Relaxed point defects in Y2Zn (Pnma)

Each is one defect in a periodic cell, named by the atoms that it adds and removes. Nearby atoms may have rearranged, and its site needn't be the most stable one. Unless it was free, the lattice is the bulk crystal's, which may come from another functional.

One Y vacancy (Y31Zn16), relaxed in r2SCAN:
47
Lattice="-6.8497 0 9.0365 6.8497 -10.0379 0 13.6994 -20.0757 18.0729" pbc="T T T"
Y 3.341 -6.281 1.711
Y 6.748 -11.06 2.753
Zn 1.577 -3.735 3.658
Y 4.38 -8.783 3.933
Y 2.317 -6.247 5.275
Zn 5.276 -11.333 5.392
Y 0.09 -3.771 6.272
Y 3.363 -8.783 7.588
Zn 1.826 -6.182 8.143
Zn -5.024 -1.347 8.143
Y 5.692 -11.268 8.322
Y -1.06 -6.327 8.383
Y 7.959 -13.808 9.821
Zn 4.999 -13.786 9.922
Zn 11.994 -18.821 9.999
Y 10.081 -16.465 10.735
Y 3.231 -11.139 10.735
Y 13.597 -21.305 11.85
Y -0.102 -6.507 11.789
Zn 8.426 -13.831 12.694
Zn 1.706 -8.783 12.682
Y 4.577 -13.789 12.812
Y 11.458 -18.821 12.907
Y 9.147 -16.308 14.264
Y 2.297 -11.296 14.264
Zn 5.276 -16.271 14.428
Zn 12.127 -21.334 14.499
Y 0.07 -8.783 15.229
Y 6.94 -13.796 15.309
Y 10.383 -18.821 16.393
Y 3.531 -13.752 16.379
Zn 8.642 -16.294 17.183
Zn 1.792 -11.311 17.183
Y 12.64 -21.277 17.419
Y 5.692 -16.336 17.358
Y 8.026 -18.821 18.764
Y 14.809 -23.835 18.858
Zn 11.849 -23.856 18.958
Zn 18.697 -28.859 19.054
Y 10.191 -21.323 19.784
Y 13.597 -26.375 20.886
Zn 8.351 -18.821 21.713
Y 11.427 -23.853 21.848
Y 9.167 -21.357 23.348
Zn 12.127 -26.346 23.536
Y 6.986 -18.821 24.362
Y 10.381 -23.89 25.415

One Zn vacancy (Y32Zn15), relaxed in r2SCAN:
47
Lattice="-6.8497 0 9.0365 6.8497 -10.0379 0 13.6994 -20.0757 18.0729" pbc="T T T"
Y 3.286 -6.338 1.674
Y 6.741 -11.291 2.828
Zn 1.603 -3.726 3.632
Y 4.459 -8.783 3.83
Y 2.316 -6.29 5.268
Zn 5.252 -11.284 5.427
Y 0.104 -3.736 6.215
Y 3.588 -8.783 7.439
Zn 1.848 -6.301 8.177
Zn -5.002 -1.228 8.177
Y 5.765 -11.298 8.327
Y -1.116 -6.27 8.317
Y 7.98 -13.82 9.739
Y 1.028 -8.783 9.765
Zn 5.014 -13.824 9.939
Y 10.193 -16.331 10.752
Y 3.343 -11.273 10.752
Y 13.643 -21.463 11.909
Y 6.741 -16.313 11.864
Zn 1.726 -8.783 12.612
Y 11.564 -18.821 12.698
Zn 8.452 -13.84 12.668
Y 4.512 -13.834 12.824
Y 9.225 -16.341 14.248
Y 2.375 -11.263 14.248
Zn 12.134 -21.322 14.448
Zn 5.252 -16.32 14.464
Y 0.11 -8.783 15.193
Y 6.953 -13.83 15.252
Y 10.354 -18.821 16.397
Y 3.533 -13.798 16.378
Zn 8.675 -16.328 17.159
Zn 1.825 -11.276 17.159
Y 12.584 -21.334 17.353
Y 5.765 -16.306 17.363
Y 14.83 -23.822 18.775
Y 7.629 -18.821 18.805
Zn 18.694 -28.859 18.991
Zn 11.864 -23.818 18.975
Y 10.136 -21.266 19.747
Y 13.643 -26.217 20.946
Zn 8.349 -18.821 21.658
Y 11.361 -23.808 21.86
Y 9.166 -21.314 23.341
Zn 12.134 -26.357 23.485
Y 6.953 -18.821 24.296
Y 10.383 -23.844 25.414
